Relaxed crystal structures

ThMgAu2 (Fm-3m), relaxed in r2SCAN:
{"group": "Fm-3m", "cell": {"a": 7.105}, "sites": [["Th", "4a", 0, 0, 0], ["Mg", "4b", 0.5, 0.5, 0.5], ["Au", "8c", 0.25, 0.25, 0.25]]}

SmMgAu (P-62m), relaxed in r2SCAN:
{"group": "P-62m", "cell": {"a": 7.678, "c": 4.135}, "sites": [["Sm", "3f", 0.4134, 0, 0], ["Mg", "3g", 0.7582, 0, 0.5], ["Au", "1a", 0, 0, 0], ["Au", "2d", "1/3", "2/3", 0.5]]}
